Relaxed point defects in Ca3Al2O6 (I4/mmm)

Each is one defect in a periodic cell, named by the atoms that it adds and removes. Nearby atoms may have rearranged, and its site needn't be the most stable one. Unless it was free, the lattice is the bulk crystal's, which may come from another functional.

O in place of one Al atom (Al17Ca27O55, charge -3), loosely relaxed in r2SCAN:
99
Lattice="10.9636 0 0 0 10.9636 0 5.4818 5.4818 9.4461" pbc="T T T"
Ca 7.321 7.366 0.013
Ca 7.418 3.703 0.192
O 1.817 7.36 1.429
O 3.647 9.187 1.398
O 5.455 11.034 1.432
O 10.958 1.849 1.528
O 3.62 5.525 1.512
O 10.951 9.182 1.546
O 1.817 10.994 1.497
O 9.122 11.01 1.48
O 3.578 1.883 1.577
O 1.775 3.706 1.602
O 10.976 5.549 1.552
O 5.464 7.371 1.558
O 7.275 9.224 1.564
O 7.347 1.867 1.715
O 9.16 3.631 1.74
Al 9.095 5.555 1.747
O 9.105 7.442 1.668
Al 5.444 1.909 1.82
O 5.454 3.744 1.807
O 7.22 5.528 1.824
Al 1.834 9.165 1.826
Al 5.442 9.214 1.846
Al 1.791 1.86 1.913
Al 1.808 5.554 1.88
Al 9.115 9.229 1.935
Al 9.168 1.817 2.014
Al 5.417 5.553 1.992
Ca 3.628 3.699 3.408
Ca 7.313 3.694 3.423
Ca 10.934 3.739 3.417
Ca 10.902 7.333 3.401
Ca 3.634 7.378 3.388
Ca 7.299 7.373 3.404
Ca 3.621 11.023 3.445
Ca 7.264 11.021 3.442
Ca 11.006 10.953 3.443
O 12.854 9.14 3.608
O 5.383 9.269 3.631
O 9.201 5.551 3.656
O 12.773 5.61 3.663
O 5.273 5.651 3.744
O 9.12 9.276 3.715
O 5.391 12.704 3.666
O 12.77 12.77 3.691
O 9.236 12.69 3.792
O 3.735 7.377 5.618
O 11.088 3.65 5.67
O 3.645 3.757 5.655
O 7.134 3.799 5.653
O 7.147 7.33 5.655
O 10.934 7.458 5.689
O 11.129 10.835 5.653
O 7.261 10.889 5.677
O 3.491 10.937 5.812
Ca 5.433 5.542 5.938
Ca 9.059 5.508 5.937
Ca 12.827 5.466 5.915
Ca 5.453 9.148 5.906
Ca 12.762 9.133 5.887
Ca 5.458 12.833 5.944
Ca 9.284 9.285 6.025
Ca 12.675 12.69 5.967
Ca 9.451 12.513 6.146
Al 14.597 7.334 7.387
Al 7.253 7.361 7.431
Al 7.279 14.621 7.419
Al 14.587 14.664 7.435
Al 10.955 7.2 7.468
Al 7.288 10.958 7.457
Al 10.996 14.637 7.455
O 12.808 7.224 7.565
O 9.075 7.358 7.623
Al 14.745 10.973 7.629
O 14.489 12.828 7.626
O 10.891 5.442 7.726
O 14.463 9.13 7.746
O 7.261 12.824 7.738
O 9.102 14.621 7.693
O 7.267 5.515 7.842
O 14.668 5.53 7.783
O 5.423 7.377 7.849
O 5.526 10.983 7.771
O 7.221 9.116 7.92
O 8.999 10.92 7.868
O 11.088 12.921 7.911
O 5.428 14.598 7.88
O 12.833 14.763 7.916
O 11.054 8.957 8.329
O 11.023 7.7 9.237
O 14.294 11.018 9.347
Ca 9.201 12.749 9.305
Ca 5.458 5.521 9.387
Ca 9.12 5.572 9.363
Ca 12.77 5.607 9.382
Ca 9.065 9.193 9.425
Ca 16.345 9.204 9.433
Ca 16.348 12.783 9.409

O in place of one Al atom (Al17Ca27O55, charge -2, atomic moments summing to 0.9 μB), loosely relaxed in r2SCAN:
99
Lattice="10.9636 0 0 0 10.9636 0 5.4818 5.4818 9.4461" pbc="T T T"
Ca 0.003 3.626 0.005
Ca 7.349 10.954 0
Ca 7.293 3.556 0.058
O 3.644 1.832 1.488
O 1.823 3.659 1.534
O 3.669 5.473 1.524
O 1.832 7.3 1.516
O 9.127 7.316 1.524
O 3.648 9.126 1.492
O 7.308 1.8 1.615
O 10.966 1.824 1.611
O 5.49 3.634 1.599
O 9.137 3.641 1.582
O 7.33 5.477 1.62
O 10.962 5.482 1.586
O 5.489 7.313 1.578
O 10.966 9.13 1.6
O 7.305 9.151 1.579
O 1.826 10.96 1.6
O 5.465 10.961 1.573
O 9.145 10.959 1.615
Al 1.844 1.841 1.925
Al 5.451 1.813 1.919
Al 1.85 5.484 1.886
Al 5.49 5.477 1.884
Al 9.134 5.491 1.924
Al 1.843 9.115 1.914
Al 5.458 9.137 1.902
Al 9.139 1.825 1.988
Al 9.133 9.12 1.959
Ca 3.661 3.666 3.434
Ca 3.665 7.298 3.432
Ca 7.285 7.304 3.442
Ca 10.978 10.951 3.393
Ca 7.293 3.662 3.456
Ca 10.973 3.678 3.455
Ca 10.98 7.296 3.462
Ca 3.637 10.958 3.476
Ca 7.292 10.956 3.465
O 5.435 5.489 3.67
O 9.152 5.506 3.702
O 12.841 5.487 3.667
O 5.435 9.138 3.682
O 9.112 9.081 3.742
O 12.84 9.089 3.696
O 5.419 12.77 3.698
O 12.842 12.834 3.706
O 9.122 12.82 3.766
O 11.005 10.956 5.561
O 3.716 3.709 5.7
O 7.129 3.784 5.685
O 11.032 3.784 5.706
O 7.152 7.216 5.686
O 11.06 7.195 5.709
O 3.684 7.306 5.713
O 3.657 10.907 5.749
O 7.155 10.937 5.704
Ca 5.44 5.498 5.947
Ca 9.069 5.483 5.949
Ca 12.854 5.479 5.939
Ca 5.487 9.084 5.939
Ca 12.628 9.256 6.019
Ca 12.604 12.717 6.045
Ca 5.484 12.839 5.952
Ca 9.324 9.335 6.139
Ca 9.356 12.584 6.174
Al 10.987 7.191 7.486
Al 7.266 7.301 7.46
Al 14.607 7.318 7.493
Al 14.72 10.946 7.512
Al 7.235 10.962 7.486
Al 7.256 14.646 7.457
Al 14.625 14.626 7.479
Al 10.956 14.729 7.49
O 9.099 7.225 7.701
O 9.057 14.721 7.707
O 7.263 9.078 7.811
O 12.833 11.12 7.833
O 7.236 12.846 7.766
O 14.618 12.763 7.801
O 12.86 14.684 7.839
O 7.219 5.507 7.917
O 14.658 5.497 7.857
O 5.429 7.347 7.903
O 12.83 7.256 7.873
O 10.897 8.898 7.905
O 14.548 9.165 7.891
O 8.931 10.969 7.896
O 10.949 13.06 7.934
O 5.438 14.617 7.933
O 10.971 5.478 8.018
O 5.486 10.943 7.978
O 11.686 10.736 8.529
Ca 9.195 12.732 9.332
Ca 9.086 5.479 9.413
Ca 16.423 5.491 9.435
Ca 9.164 9.201 9.351
Ca 5.486 12.813 9.438
Ca 12.706 12.851 9.419
